Relaxed structures: amorphous SiO2/HfO2 with an oxide layer of 50% Al and 50% Th

Each slab has the added oxide between SiO2 below and HfO2 above. Learned potentials melted, quenched and relaxed it. DFT then relaxed only its middle, for up to 12 steps.

A slab (Al4Hf24O110Si24Th4), relaxed in r2SCAN:
166
Lattice="10.5 0 0 0 10.5 0 0 0 30" pbc="T T F"
O 8.882 0.385 5.418
O 0.942 1.291 5.512
O 3.593 0.827 5.645
O 0.524 9.231 5.641
O 6.196 0.616 5.731
O 0.556 6.672 5.872
Si 10.387 0.167 5.998
O 7.774 2.646 6.211
O 2.601 3.229 6.154
Si 7.65 1.052 6.264
Si 2.325 1.642 6.254
O 9.667 4.363 6.369
O 2.803 8.039 6.377
Si 1.197 8.036 6.493
Si 4.857 0.524 6.629
O 7.023 5.058 6.634
O 5.389 7.23 6.56
Si 0.125 5.529 6.939
Si 8.195 3.984 6.99
O 4.294 5.002 6.965
Si 5.708 5.776 7.222
Si 4.173 8.086 7.238
O 4.696 9.592 7.33
Si 2.924 4.26 7.369
O 10.269 0.291 7.608
O 1.544 5.079 7.599
O 7.701 0.554 7.816
O 2.305 1.253 7.857
O 4.858 1.587 7.887
O 9.619 6.216 8.033
O 0.794 8.129 8.091
O 8.791 8.791 8.513
Si 8.999 10.402 8.518
O 8.339 3.732 8.587
O 3.883 7.493 8.732
Si 3.509 1.893 8.764
O 3.242 3.494 8.774
O 5.988 5.991 8.809
Si 9.894 7.629 8.769
O 1.195 10.429 9.901
O 9.082 0.367 10.035
O 0.003 2.504 10.026
O 3.687 0.967 10.058
Si 9.096 3.478 10.061
Th 3.103 9.342 10.332
Si 0.054 0.889 10.426
Si 6.165 6.234 10.366
O 10.136 7.393 10.35
O 7.758 6.359 10.576
O 9.831 4.818 10.749
O 5.558 7.629 11.009
Si 9.24 6.287 11.146
O 8.162 2.886 11.201
O 5.642 4.994 11.226
O 3.145 4.143 11.605
O 0.086 0.868 12.061
O 4.984 9.791 12.124
Si 4.635 4.205 12.204
O 1.922 9.288 12.223
Th 1.405 3.118 12.449
Si 5.964 8.485 12.358
O 7.584 8.797 12.438
O 2.802 1.496 12.567
O 5.327 2.764 12.569
O 9.24 6.702 12.715
Si 0.779 10.118 13
Hf 4.553 0.999 13.216
O 10.015 9.153 13.35
Th 8.068 2.394 13.45
Si 8.78 8.144 13.356
O 4.472 5.034 13.598
O 10.127 3.48 13.731
O 5.681 7.709 13.716
O 6.4 0.919 14.177
O 1.092 0.532 14.265
O 2.301 3.705 14.547
O 7.337 3.907 14.723
Si 3.407 4.884 14.801
O 2.459 6.19 14.938
O 8.296 7.921 14.933
O 3.931 0.64 15.167
Al 6.417 7.687 15.27
O 2.227 8.773 15.43
O 9.208 1.784 15.511
Hf 2.025 0.204 15.977
Si 1.909 7.311 15.987
Hf 5.853 0.347 16.133
Th 0.268 3.638 16.116
O 4.373 4.649 16.101
O 6.565 6.263 16.231
O 0.31 7.091 16.222
O 7.718 10.172 16.171
O 5.446 8.782 16.265
O 10.223 9.857 16.425
Si 9.05 0.515 16.509
Hf 6.488 4.171 16.462
Al 9.481 8.222 16.462
O 1.303 1.9 16.795
O 6.102 2.223 16.951
O 2.899 7.123 17.306
O 1.824 4.653 17.553
O 8.118 4.811 17.72
O 2.452 9.934 17.877
O 8.877 1.071 17.995
O 8.572 7.891 18.001
Hf 4.155 8.714 17.976
O 5.109 0.141 18.055
O 3.489 2.945 18.127
Hf 3.763 5.254 18.064
Hf 7.049 6.517 18.228
O 10.259 3.441 18.371
O 5.638 4.427 18.401
O 5.141 7.024 18.524
Hf 5.046 2.148 18.801
Hf 1.664 3.252 19.166
Hf 9.112 4.5 19.649
Hf 9.365 0.832 19.831
O 0.049 9.544 19.759
Hf 2.018 10.19 19.827
O 3.583 1.092 19.939
O 0.863 1.449 19.874
O 3.216 4.711 19.934
O 10.278 6.765 19.863
Al 9.265 8.269 19.866
O 3.401 8.544 19.863
O 8.094 2.792 20.129
O 7.633 6.124 20.072
O 8.017 9.72 20.139
O 0.619 4.424 20.511
O 5.372 2.789 20.921
Al 0.944 6.087 20.927
O 5.291 9.833 21.297
O 5.137 6.337 21.356
Hf 4.256 4.519 21.729
O 8.726 4.638 21.741
O 2.51 6.479 21.721
O 8.781 7.971 21.687
Hf 4.277 8.118 21.748
O 8.697 1.053 21.774
O 2.743 9.934 21.814
Hf 4.303 1.08 21.855
O 2.961 2.827 21.888
Hf 7.213 2.825 22.082
Hf 7.212 6.328 22.081
Hf 7.213 9.826 22.085
O 6.323 1.076 22.707
O 0.298 2.816 22.738
O 6.324 4.576 22.7
O 0.297 6.322 22.741
O 6.322 8.076 22.708
O 0.297 9.82 22.75
Hf 9.736 4.574 23.441
Hf 9.735 1.074 23.454
Hf 9.735 8.074 23.45
O 3.375 1.072 23.628
O 3.377 4.576 23.626
O 3.379 8.074 23.638
Hf 2.049 2.821 23.674
Hf 2.05 6.322 23.677
Hf 2.05 9.82 23.68
O 8.521 2.824 23.801
O 8.519 6.318 23.797
O 8.518 9.82 23.807
O 1.009 1.074 24.523
O 1.01 4.569 24.514
O 1.008 8.068 24.522

A slab (Al4Hf24O110Si24Th4), relaxed in r2SCAN:
166
Lattice="10.5 0 0 0 10.5 0 0 0 29" pbc="T T F"
O 8.595 2.858 5.212
O 0.786 3.398 5.388
O 10.207 0.818 5.477
O 5.875 2.416 5.534
O 2.65 5.409 5.551
O 3.262 2.797 5.687
Si 10.053 2.413 5.815
O 3.583 8.041 5.761
O 1.741 9.798 5.753
O 4.184 0.282 5.973
Si 7.246 3.088 6.114
Si 2.167 3.931 6.092
Si 4.482 1.883 6.218
O 9.866 8.601 6.171
O 5.073 6.066 6.325
Si 3.209 9.513 6.348
Si 0.245 10.005 6.287
O 7.181 4.684 6.396
Si 3.532 6.531 6.365
O 7.477 7.368 6.362
Si 6.567 6.095 6.899
Si 8.673 8.107 7.195
O 10.048 2.59 7.425
O 7.49 2.323 7.523
O 2.063 4.099 7.726
O 4.572 2.184 7.807
O 2.935 6.519 7.885
O 0.291 10.341 7.877
O 3.147 9.309 7.95
O 8.343 9.506 7.989
Si 8.811 2.454 8.445
O 6.499 6.269 8.52
O 8.938 7.068 8.464
Si 2.335 5.307 8.797
Si 9.527 10.202 8.887
Si 3.954 2.62 9.239
O 9.01 1.152 9.358
O 8.647 3.696 9.393
O 3.012 1.272 9.499
O 3.457 4.187 9.521
Si 3.055 10.102 9.461
Si 7.798 6.667 9.56
O 1.385 5.705 10.015
O 5.249 2.57 10.217
O 9.657 9.372 10.194
O 4.281 9.526 10.341
O 1.703 9.668 10.312
O 7.674 7.924 10.618
O 8.404 5.658 10.699
Si 8.573 4.065 10.945
Si 8.837 8.751 11.441
Si 1.681 5.828 11.646
Si 5.765 2.879 11.678
O 7.169 3.749 11.721
Si 0.883 9.786 11.728
O 0.091 0.718 11.81
O 9.733 3.288 11.758
O 2.625 7.1 11.874
O 5.476 6.619 12.004
Th 4.337 8.409 12.246
O 10.296 8.591 12.212
O 2.368 4.501 12.311
O 0.247 5.918 12.354
O 5.973 1.562 12.508
O 7.939 9.549 12.52
O 4.873 3.9 12.581
Si 9.994 1.944 12.707
O 2.01 9.696 12.929
Si 3.499 4.181 13.403
O 8.643 1.631 13.491
Th 6.513 5.763 13.664
O 8.609 6.416 13.711
O 0.664 2.173 13.796
Al 6.982 1.707 13.914
Si 10.204 6.177 13.866
O 6.237 8.171 13.948
Si 7.373 9.313 14.022
O 3.975 5.469 14.287
O 6.416 0.095 14.477
O 3.158 3.036 14.466
O 0.542 7.391 14.546
O 10.452 4.865 14.791
O 3.629 8.119 14.793
Hf 1.714 8.918 14.834
O 6.633 3.014 15.054
O 3.294 0.225 15.211
Hf 1.869 1.706 15.193
O 8.45 9.234 15.205
O 0.843 10.474 15.844
O 5.927 6.354 15.854
Hf 3.85 6.507 15.986
Al 0.729 4.57 16.263
Th 5.002 10.001 16.278
O 2.105 5.624 16.638
O 1.109 2.89 16.731
O 1.906 8.278 16.792
Al 8.176 9.828 16.812
O 6.9 0.583 17.001
Th 6.374 2.961 17.236
O 4.481 1.476 17.447
O 4.603 7.865 17.517
O 9.419 0.319 17.626
O 4.845 4.916 17.609
O 7.608 4.907 17.588
O 10.375 5.062 17.742
O 7.395 8.385 17.657
Hf 6.436 6.564 17.871
O 10.023 8.187 17.85
Hf 0.797 9.83 17.85
Hf 1.069 6.808 18.156
O 1.87 0.962 18.538
Al 1.166 2.61 18.499
O 7.91 2.824 19.008
O 1.931 8.672 19.142
O 2.613 3.27 19.178
Hf 8.963 4.741 19.168
Hf 3.772 1.398 19.292
O 2.662 6.274 19.274
Hf 8.767 1.009 19.441
Hf 3.937 4.74 19.367
Hf 3.77 8.135 19.398
Hf 8.755 8.284 19.431
O 7.828 6.476 19.476
O 4.549 10.016 19.562
O 10.377 2.897 19.655
O 5.103 2.951 19.751
O 5.196 6.509 19.758
O 10.36 6.486 19.84
O 7.655 9.971 19.773
O 10.287 10.006 19.836
O 3.953 1.219 21.461
O 9.204 1.225 21.455
O 3.95 4.723 21.458
O 9.198 4.725 21.456
O 3.952 8.223 21.461
O 9.201 8.216 21.458
O 6.481 1.219 21.647
O 6.477 4.719 21.649
O 6.479 8.22 21.649
O 1.229 1.218 21.657
O 1.227 4.719 21.661
O 1.229 8.213 21.659
Hf 0.115 2.968 21.942
Hf 5.363 2.968 21.939
Hf 0.113 6.466 21.948
Hf 5.363 6.469 21.938
Hf 0.116 9.966 21.942
Hf 5.362 9.97 21.943
Hf 2.7 1.217 23.046
Hf 7.95 1.219 23.038
Hf 2.701 4.717 23.047
Hf 7.947 4.718 23.04
Hf 2.7 8.216 23.048
Hf 7.948 8.218 23.04
O 3.993 2.968 23.412
O 9.241 2.971 23.411
O 3.997 6.469 23.415
O 9.242 6.468 23.42
O 3.994 9.971 23.418
O 9.242 9.972 23.409
O 1.552 2.967 23.473
O 6.8 2.969 23.465
O 1.554 6.466 23.479
O 6.801 6.469 23.464
O 1.552 9.965 23.471
O 6.802 9.97 23.466

A slab (Al4Hf24O110Si24Th4), relaxed in r2SCAN:
166
Lattice="10.5 0 0 0 10.5 0 0 0 29" pbc="T T F"
O 8.186 3.61 5.344
O 2.804 2.815 5.363
O 5.684 2.677 5.51
O 4.209 0.537 5.574
O 9.304 6.249 5.601
O 7.726 0.898 5.728
O 0.268 4.088 5.684
O 0.856 7.983 5.786
Si 4.201 2.12 5.936
Si 7.235 2.443 6.019
Si 9.264 4.665 6.018
O 8.827 8.846 6.027
O 6.186 9.282 6.007
O 3.549 8.567 6.094
Si 1.425 3.113 6.255
Si 9.853 7.605 6.337
Si 4.667 9.713 6.395
Si 7.643 9.903 6.42
O 0.707 1.694 6.649
Si 2.077 8.446 6.769
O 1.689 9.894 7.374
O 4.124 2.274 7.542
O 7.365 2.613 7.641
O 1.978 3.761 7.64
O 8.797 4.752 7.572
Si 0.971 0.713 7.931
O 2.145 7.383 8.002
O 10.065 7.369 7.963
O 4.688 10.034 7.983
O 7.71 10.076 8.03
Si 2.926 2.761 8.509
Si 7.881 3.848 8.559
O 10.11 0.345 8.694
O 1.993 1.491 8.939
O 6.651 4.806 9.022
Si 0.854 7.152 8.966
Si 8.64 10.483 9.267
O 0.705 5.668 9.594
Si 4.653 10.052 9.588
O 3.59 3.48 9.785
O 8.819 3.58 9.899
O 5.028 1.04 10.088
O 7.775 1.066 10.101
O 0.953 8.251 10.118
O 5.889 9.179 10.203
O 8.889 9.247 10.299
O 3.291 9.483 10.256
O 5.908 6.603 10.51
Si 6.23 4.932 10.615
Si 6.385 1.604 10.766
O 6.349 3.189 10.765
O 1.135 3.121 10.858
Si 0.931 4.714 10.878
Si 1.847 9.301 10.975
O 1.03 0.14 11.187
Si 3.421 3.903 11.339
Si 5.973 7.996 11.274
Si 8.707 4.063 11.463
O 2.391 5.191 11.486
O 4.817 4.794 11.615
O 7.565 5.203 11.617
O 10.111 4.828 11.855
Si 8.844 9.032 11.867
O 7.437 8.135 12.128
O 6.425 1.167 12.352
O 1.887 8.526 12.434
O 9.744 7.748 12.508
O 4.861 8.069 12.475
O 3.271 2.899 12.586
O 8.44 2.917 12.599
Th 1.253 1.7 12.753
O 9.101 10.247 12.848
O 2.779 0.334 13.34
Si 0.745 7.804 13.29
Si 7.104 2.226 13.371
Th 4.553 6.193 13.516
O 1.295 6.329 13.518
Al 8.195 7.021 13.57
O 6.143 3.448 13.935
O 9.117 5.641 14.23
Al 0.32 5.138 14.348
O 6.64 6.402 14.308
O 0.607 3.443 14.566
O 7.825 1.543 14.67
O 0.36 8.491 14.728
O 8.111 8.431 14.764
O 0.179 0.834 14.927
O 3.43 4.925 14.919
Hf 8.946 10.378 14.946
O 5.093 1.183 15.142
Th 3.624 10.111 15.126
Hf 4.328 2.97 15.325
O 5.154 8.287 15.601
O 2.618 1.894 15.653
Th 7.79 4.269 15.655
Al 6.861 7.711 15.799
O 0.716 5.749 15.967
Al 0.588 7.533 16.2
Hf 0.736 2.199 16.288
O 5.763 3.895 16.425
O 2.321 7.721 16.541
Hf 2.639 5.703 16.714
O 7.634 6.29 16.705
O 9.312 3.012 16.79
O 9.114 10.25 16.945
O 4.516 6.333 17.161
O 3.491 3.812 17.293
O 3.928 10.013 17.409
O 6.901 8.528 17.508
O 10.121 7.486 17.646
O 1.139 0.616 17.825
Hf 4.939 8.212 17.837
O 0.817 3.255 18.212
Hf 5.522 4.904 18.232
O 7.456 4.167 18.301
O 1.853 5.675 18.627
Hf 8.024 7.093 18.623
Hf 9.943 10.291 18.677
Hf 9.27 3.481 18.765
O 6.136 6.649 19.015
Hf 2.729 10.329 18.994
Hf 2.601 3.509 19.086
O 1.134 9.014 19.29
Hf 0.663 7.055 19.365
O 9.321 1.595 19.467
O 3.421 1.709 19.465
O 9.514 5.527 19.451
O 3.938 8.724 19.539
O 4.106 4.814 19.605
O 9.074 8.596 19.573
O 2.529 3.454 21.192
O 7.779 3.462 21.196
O 2.534 6.96 21.192
O 7.782 6.959 21.197
O 2.532 10.466 21.196
O 7.783 10.459 21.196
O 5.057 3.458 21.39
O 10.307 3.46 21.392
O 5.06 6.96 21.393
O 10.31 6.958 21.386
O 5.062 10.46 21.387
O 10.309 10.459 21.394
Hf 3.943 1.708 21.68
Hf 9.195 1.709 21.68
Hf 3.946 5.209 21.675
Hf 9.193 5.209 21.68
Hf 3.947 8.711 21.677
Hf 9.196 8.708 21.68
Hf 1.281 3.458 22.779
Hf 6.528 3.458 22.78
Hf 1.282 6.957 22.775
Hf 6.532 6.958 22.783
Hf 1.281 10.459 22.781
Hf 6.531 10.459 22.78
O 2.576 5.208 23.146
O 2.576 8.711 23.147
O 0.133 1.71 23.207
O 2.574 1.71 23.155
O 5.381 1.708 23.206
O 7.823 1.711 23.151
O 0.134 5.211 23.205
O 5.383 5.209 23.204
O 7.825 5.211 23.155
O 0.135 8.706 23.206
O 5.384 8.712 23.208
O 7.826 8.709 23.153

A slab (Al4Hf24O110Si24Th4), relaxed in r2SCAN:
166
Lattice="10.5 0 0 0 10.5 0 0 0 29" pbc="T T F"
O 7.322 1.73 5.178
O 6.641 9.567 5.258
O 9.236 10.458 5.286
O 7.495 7.1 5.444
O 0.609 8.67 5.403
O 7.77 4.581 5.496
O 1.306 0.767 5.646
Si 7.697 0.242 5.73
O 10.034 6.24 5.709
O 4.83 7.526 5.845
O 2.22 6.694 5.903
Si 0.179 10.134 5.941
Si 6.352 8.117 5.99
O 3.028 2.708 6.117
Si 7.357 3.101 6.084
Si 8.454 5.959 6.086
O 4.219 4.967 6.206
Si 0.727 7.261 6.203
Si 3.73 6.478 6.47
O 5.844 3.1 6.702
Si 1.938 1.7 6.818
Si 4.263 3.494 6.873
O 8.655 2.882 7.013
O 7.672 0.173 7.364
O 0.671 2.4 7.619
O 6.643 8.289 7.572
O 0.143 10.117 7.571
O 8.443 6.073 7.719
O 0.541 7.594 7.804
O 2.887 0.908 7.905
O 3.634 6.554 8.068
Si 9.725 2.888 8.2
Si 7.491 9.409 8.373
O 3.903 3.24 8.465
Si 0.024 8.908 8.652
O 10.012 4.357 8.835
O 8.911 8.824 8.868
Si 3.721 1.724 9.033
O 4.983 0.75 9.121
Si 9.038 5.631 9.139
O 9.084 1.976 9.393
Si 3.914 6.981 9.629
O 4.087 8.638 9.648
O 6.636 9.601 9.72
O 10.006 6.618 9.997
Si 5.079 9.886 10.025
O 7.914 5.128 10.141
O 2.624 6.202 10.234
O 0.631 8.939 10.15
O 3.131 1.942 10.523
O 5.192 6.466 10.495
Si 8.911 1.723 11.026
Si 0.019 7.749 11.086
Th 1.403 4.811 11.319
O 8.299 0.318 11.478
O 10.481 1.805 11.465
O 4.636 10.429 11.504
O 8.13 3.036 11.662
Si 8.056 4.665 11.719
O 6.825 8.085 11.826
Si 3.569 1.095 11.906
Si 5.907 6.782 11.965
O 0.984 6.901 12.039
O 9.434 8.16 12.236
O 2.151 0.466 12.379
O 9.477 5.226 12.375
O 6.793 5.427 12.368
Al 7.958 9.306 12.352
Si 0.862 1.413 12.783
O 2.906 4.954 12.835
O 4.111 2.15 12.979
O 1.462 2.922 13.061
O 4.836 7.01 13.152
Al 9.861 6.695 13.441
Al 3.066 3.373 13.635
O 0.109 0.706 13.969
O 7.78 9.499 14.045
O 0.78 6.834 14.468
Th 3.156 6.7 14.575
O 8.888 6.526 14.918
O 6.587 4.504 15.242
O 3.344 3.879 15.26
O 2.713 8.805 15.612
Si 8.201 9.631 15.574
O 9.678 8.921 15.868
O 8.462 0.699 16.021
Th 0.598 0.308 16.158
O 1.152 2.385 16.162
O 4.716 6.178 16.238
Hf 5.146 3.723 16.27
Th 7.127 6.352 16.258
Hf 0.037 6.859 16.392
O 1.969 6.006 16.457
O 7.034 8.912 16.507
O 5.888 1.999 16.695
Hf 1.711 4.058 16.964
Al 7.511 1.635 17.196
O 10.259 4.864 17.168
Si 2.797 8.858 17.221
O 1.322 8.166 17.687
O 6.05 4.739 17.819
O 8.979 7.034 17.816
O 2.763 10.403 17.758
O 3.626 4.051 17.92
O 4.111 8.175 17.868
O 10.246 0.319 18.149
O 8.085 3.027 18.18
Hf 4.473 6.174 18.342
O 7.384 0.482 18.527
Hf 6.263 9.203 18.519
O 6.386 7.15 18.603
O 1.237 3.753 18.904
Hf 9.717 3.971 19.079
O 2.719 6.042 19.424
Hf 6.487 3.76 19.548
Hf 9.094 0.166 19.637
Hf 8.447 7.094 19.729
Hf 1.31 7.46 19.679
Hf 3.226 0.132 19.793
O 8.029 5.071 19.839
O 7.723 8.97 19.83
Hf 3.05 3.753 19.919
O 4.995 9.663 19.944
O 10.333 5.9 20.044
O 2.543 1.927 20.102
O 9.704 2.12 20.138
O 5.085 2.408 20.065
O 5.021 5.163 20.096
O 10.147 8.784 20.114
O 2.406 8.961 20.174
O 6.518 0.311 21.749
O 6.516 3.814 21.75
O 6.517 7.311 21.748
O 1.269 0.311 21.76
O 1.267 3.809 21.756
O 1.269 7.315 21.755
O 3.99 0.315 21.942
O 9.243 0.312 21.95
O 3.986 3.812 21.941
O 9.241 3.813 21.949
O 3.991 7.313 21.949
O 9.239 7.315 21.944
Hf 5.106 2.064 22.229
Hf 10.358 2.063 22.241
Hf 5.104 5.562 22.231
Hf 10.354 5.565 22.235
Hf 5.107 9.064 22.229
Hf 10.359 9.062 22.24
Hf 2.525 0.312 23.341
Hf 7.77 0.311 23.335
Hf 2.52 3.811 23.339
Hf 7.768 3.812 23.336
Hf 2.52 7.312 23.34
Hf 7.767 7.312 23.334
O 1.226 2.063 23.717
O 6.474 2.065 23.703
O 1.223 5.566 23.707
O 6.47 5.563 23.706
O 1.228 9.061 23.715
O 6.475 9.063 23.703
O 3.67 2.062 23.758
O 8.915 2.062 23.762
O 3.665 5.558 23.76
O 8.913 5.565 23.759
O 3.671 9.065 23.759
O 8.916 9.06 23.762

A slab (Al4Hf24O110Si24Th4), relaxed in r2SCAN:
166
Lattice="10.5 0 0 0 10.5 0 0 0 29" pbc="T T F"
O 9.89 1.242 5.147
O 2.17 0.05 5.187
O 4.675 0.869 5.213
O 7.197 1.579 5.39
O 4.207 8.718 5.549
O 5.341 3.475 5.668
Si 0.76 0.581 5.84
Si 3.661 10.243 5.817
Si 5.706 1.906 5.932
O 4.379 6.017 5.926
O 2.787 3.875 6.029
Si 8.631 1.666 6.14
Si 4.265 4.461 6.381
Si 4.683 7.5 6.539
O 0.191 9.733 6.547
O 8.65 3.185 6.729
O 0.354 4.46 6.697
O 1.183 1.843 6.765
O 6.298 7.531 6.801
Si 1.56 3.396 6.976
O 8.454 5.859 7.104
Si 9.352 4.511 7.333
O 8.646 0.603 7.382
O 3.704 10.429 7.442
O 5.608 1.663 7.549
Si 7.62 7.162 7.688
O 8.622 8.437 7.685
Si 9.533 9.768 7.689
O 3.813 7.754 7.895
O 4.452 4.374 8.006
Si 4.726 0.668 8.472
O 2.054 3.38 8.522
O 5.668 9.873 8.826
O 9.582 4.357 8.929
O 1.423 7.965 9.017
Si 3.232 4.338 9.136
O 10.3 9.893 9.123
O 7.008 7.424 9.207
Si 2.951 7.454 9.233
O 2.806 5.85 9.431
Si 6.624 8.95 9.727
O 4.345 1.359 9.854
O 8.624 1.97 10.033
O 7.949 9.857 9.979
Si 0.513 8.773 10.064
Si 9.377 3.426 10.271
O 3.471 8.243 10.517
O 3.59 3.7 10.577
Si 8.379 0.623 10.889
O 0.287 3.233 10.975
O 10.109 7.844 11.008
Si 4.572 2.51 11.067
O 5.844 8.742 11.12
O 5.993 3.276 11.236
O 1.396 9.661 11.208
O 8.424 4.168 11.374
O 9.676 0.328 11.829
O 6.665 5.901 11.885
O 7.197 0.658 12.014
Si 6.95 4.326 12.03
Th 3.821 9.858 12.06
O 4.188 1.578 12.286
Al 6.16 7.469 12.314
Si 0.604 10.448 12.434
O 1.584 1.097 12.877
O 7.559 8.508 12.897
Th 9.547 7.201 13.093
Th 0.743 3.293 13.153
O 4.794 7.652 13.312
Si 7.149 10.094 13.259
O 6.878 3.97 13.64
O 10.086 5.252 13.616
O 0.433 9.426 13.732
O 5.614 10.086 13.75
O 2.374 4.468 14.18
O 1.468 7.043 14.221
O 3.232 9.375 14.39
O 8.164 10.497 14.406
O 9.839 2.486 14.555
O 7.694 6.291 14.722
Al 4.875 8.722 14.68
Al 1.727 8.664 14.812
Si 7.053 4.83 15
Si 2.021 5.746 15.039
O 9.529 7.925 15.413
O 3.36 6.345 15.814
O 5.661 4.941 15.86
O 8.288 4.296 15.999
Th 9.577 10.255 15.966
O 5.826 8.446 16.076
Al 9.415 2.839 16.205
O 0.873 5.344 16.221
Hf 9.178 6.226 16.275
O 1.337 8.818 16.507
O 0.408 1.555 16.605
O 8.169 1.672 16.663
Si 4.445 5.548 16.742
O 3.511 4.53 17.623
O 7.845 6.801 17.669
O 7.995 9.801 17.724
Hf 6.707 1.253 17.9
O 10.006 3.48 17.91
O 4.978 6.662 17.873
Hf 6.45 8.295 17.89
O 5.549 2.799 17.953
O 10.274 6.623 18.078
O 5.458 10.16 18.118
Hf 1.175 4.841 18.248
O 0.061 10.1 18.343
Hf 1.058 1.512 18.443
Hf 1.121 8.257 18.417
O 2.873 0.839 18.603
O 2.106 6.413 18.991
O 2.034 3.227 19.099
Hf 4.136 3.191 19.283
O 2.791 8.682 19.371
O 7.894 1.449 19.491
Hf 8.844 6.602 19.61
Hf 3.952 6.763 19.648
Hf 8.966 10.018 19.617
Hf 4.126 10.204 19.6
Hf 8.946 3.298 19.699
O 7.829 4.872 19.693
O 7.812 8.352 19.783
O 5.204 8.336 20.013
O 5.029 1.471 20.145
O 10.367 1.501 20.093
O 4.778 4.928 20.089
O 10.419 4.884 20.053
O 10.351 8.346 20.091
O 3.924 3.165 21.741
O 9.175 3.158 21.737
O 3.917 6.674 21.745
O 9.169 6.668 21.738
O 3.915 10.172 21.742
O 9.165 10.169 21.735
O 1.202 3.166 21.929
O 6.452 3.167 21.929
O 1.195 6.668 21.936
O 6.444 6.669 21.939
O 1.193 10.169 21.936
O 6.443 10.167 21.937
Hf 0.081 1.418 22.221
Hf 5.331 1.419 22.224
Hf 0.086 4.914 22.22
Hf 5.335 4.916 22.225
Hf 0.08 8.419 22.222
Hf 5.328 8.42 22.23
Hf 2.668 3.166 23.323
Hf 7.919 3.163 23.32
Hf 2.666 6.668 23.327
Hf 7.919 6.666 23.322
Hf 2.664 10.169 23.326
Hf 7.916 10.167 23.322
O 3.959 1.419 23.698
O 6.769 1.42 23.75
O 9.209 1.413 23.695
O 1.522 4.916 23.749
O 3.963 4.917 23.694
O 6.774 4.914 23.75
O 9.214 4.913 23.688
O 1.517 8.419 23.749
O 3.958 8.424 23.702
O 9.21 8.418 23.692
O 1.517 1.422 23.751
O 6.769 8.417 23.752
